Relaxed structures: Im-3m Li(100) on Pnma CoB(210)

5 cells of Li(100) on 2 of CoB(210), with [012] along [001]; the film is strained by +2.2% and −0.1% in the plane and −1.5% along its normal. The learned potential PET-MAD placed the film on the substrate, for up to three pairs of terminations. DFT then relaxed up to 6 Å on each side of the interface, with the rest of the substrate held and the rest of the film rigid, and the same atoms of each slab alone.

The interface (B48Co48Li35), relaxed in r2SCAN+rVV10:
131
Lattice="7.7599 0 0 0 7.941 0 0 0 35.84" pbc="T T F"
B 1.413 2.435 7.021
B 5.293 2.435 7.021
B 0.525 6.405 7.023
B 4.405 6.405 7.023
Co 1.416 0.378 7.239
Co 5.296 0.378 7.239
Co 0.523 4.349 7.238
Co 4.403 4.349 7.238
B 2.442 3.846 7.501
B 6.322 3.846 7.501
B 3.377 7.818 7.501
B 7.257 7.818 7.501
Co 3.382 1.994 7.557
Co 7.263 1.994 7.557
Co 2.438 5.965 7.555
Co 6.318 5.965 7.555
B 0.469 0.764 8.912
B 4.349 0.764 8.912
B 1.47 4.734 8.911
B 5.35 4.734 8.911
Co 1.45 2.655 9.078
Co 5.33 2.655 9.078
Co 0.49 6.626 9.078
Co 4.37 6.626 9.078
Co 2.44 0.284 9.503
Co 6.32 0.284 9.503
Co 3.38 4.254 9.503
Co 7.26 4.254 9.503
B 3.393 2.159 9.604
B 7.273 2.159 9.604
B 2.426 6.129 9.603
B 6.306 6.129 9.603
B 0.481 3.077 10.869
B 4.361 3.077 10.869
B 1.459 7.047 10.869
B 5.338 7.047 10.869
Co 0.487 0.973 11.007
Co 4.367 0.973 11.007
Co 1.454 4.943 11.006
Co 5.334 4.943 11.006
Co 2.434 2.596 11.423
Co 6.314 2.596 11.423
Co 3.386 6.566 11.423
Co 7.266 6.566 11.423
B 2.427 0.478 11.581
B 6.307 0.478 11.581
B 3.393 4.449 11.581
B 7.273 4.449 11.581
B 1.453 1.429 12.813
B 5.333 1.429 12.813
B 0.487 5.4 12.813
B 4.367 5.4 12.813
Co 0.494 3.282 12.971
Co 4.374 3.282 12.971
Co 1.446 7.252 12.971
Co 5.326 7.252 12.971
Co 3.384 0.957 13.371
Co 7.265 0.954 13.372
Co 2.435 4.923 13.38
Co 6.315 4.922 13.374
B 2.421 2.811 13.531
B 6.305 2.808 13.533
B 3.397 6.778 13.526
B 7.279 6.777 13.529
B 1.45 3.755 14.785
B 5.326 3.754 14.772
B 0.496 7.723 14.769
B 4.373 7.728 14.757
Co 1.437 1.638 14.916
Co 5.316 1.646 14.918
Co 0.504 5.606 14.921
Co 4.38 5.607 14.921
Co 3.374 3.262 15.341
Co 7.257 3.28 15.337
Co 2.441 7.228 15.319
Co 6.333 7.243 15.319
B 3.401 1.174 15.496
B 7.275 1.175 15.488
B 2.42 5.134 15.527
B 6.31 5.147 15.49
B 0.488 2.108 16.767
B 1.448 6.072 16.815
B 5.331 6.068 16.773
Co 4.386 7.897 16.822
B 4.389 2.08 16.87
Co 1.436 3.942 16.922
Co 5.336 3.945 16.863
Co 0.499 7.917 16.868
Co 2.466 1.645 17.236
Co 6.327 1.589 17.251
Co 3.358 5.611 17.284
Co 7.248 5.6 17.258
B 3.397 3.511 17.359
B 7.227 3.468 17.429
B 6.344 7.443 17.393
B 2.464 7.497 17.353
Li 0.554 1.724 18.865
Li 5.234 5.626 18.896
Li 3.766 0.448 19.035
Li 1.257 6.525 18.972
Li 5.117 2.761 19.137
Li 2.51 3.827 19.301
Li 7.559 4.317 19.577
Li 6.583 7.842 19.627
Li 3.286 6.162 20.841
Li 1.96 1.085 21.027
Li 7.138 2.171 21.921
Li 5.672 5.091 22.039
Li 0.633 6.597 22.02
Li 4.514 0.557 22.102
Li 2.498 3.651 22.215
Li 1.767 1.227 23.932
Li 4.871 2.815 23.932
Li 0.215 4.403 23.932
Li 3.319 5.991 23.932
Li 6.423 7.58 23.932
Li 4.093 0.436 25.591
Li 7.197 2.024 25.591
Li 2.541 3.613 25.591
Li 5.645 5.201 25.591
Li 0.989 6.789 25.591
Li 1.765 1.236 27.232
Li 4.869 2.825 27.232
Li 0.213 4.413 27.232
Li 3.317 6.001 27.232
Li 6.421 7.589 27.232
Li 4.089 0.444 29.05
Li 7.193 2.032 29.05
Li 2.537 3.62 29.05
Li 5.641 5.208 29.05
Li 0.985 6.797 29.05

The strained slab of Im-3m Li(100) alone (Li35), relaxed in r2SCAN+rVV10:
35
Lattice="7.7599 0 0 0 7.941 0 0 0 24" pbc="T T F"
Li 4.059 0.445 6.88
Li 7.163 2.034 6.88
Li 2.507 3.622 6.88
Li 5.611 5.21 6.88
Li 0.955 6.798 6.88
Li 1.734 1.238 8.699
Li 4.838 2.826 8.699
Li 0.182 4.414 8.699
Li 3.286 6.002 8.699
Li 6.39 7.59 8.699
Li 4.063 0.438 10.34
Li 7.167 2.026 10.34
Li 2.511 3.614 10.34
Li 5.615 5.203 10.34
Li 0.959 6.791 10.34
Li 1.736 1.229 12.002
Li 4.84 2.817 12.002
Li 0.184 4.405 12.002
Li 3.288 5.993 12.002
Li 6.392 7.582 12.002
Li 4.062 0.438 13.661
Li 7.166 2.026 13.661
Li 2.51 3.615 13.661
Li 5.614 5.203 13.661
Li 0.958 6.791 13.661
Li 1.734 1.238 15.302
Li 4.838 2.827 15.302
Li 0.182 4.415 15.302
Li 3.286 6.003 15.302
Li 6.39 7.591 15.302
Li 4.059 0.446 17.12
Li 7.163 2.034 17.12
Li 2.507 3.622 17.12
Li 5.611 5.21 17.12
Li 0.955 6.799 17.12
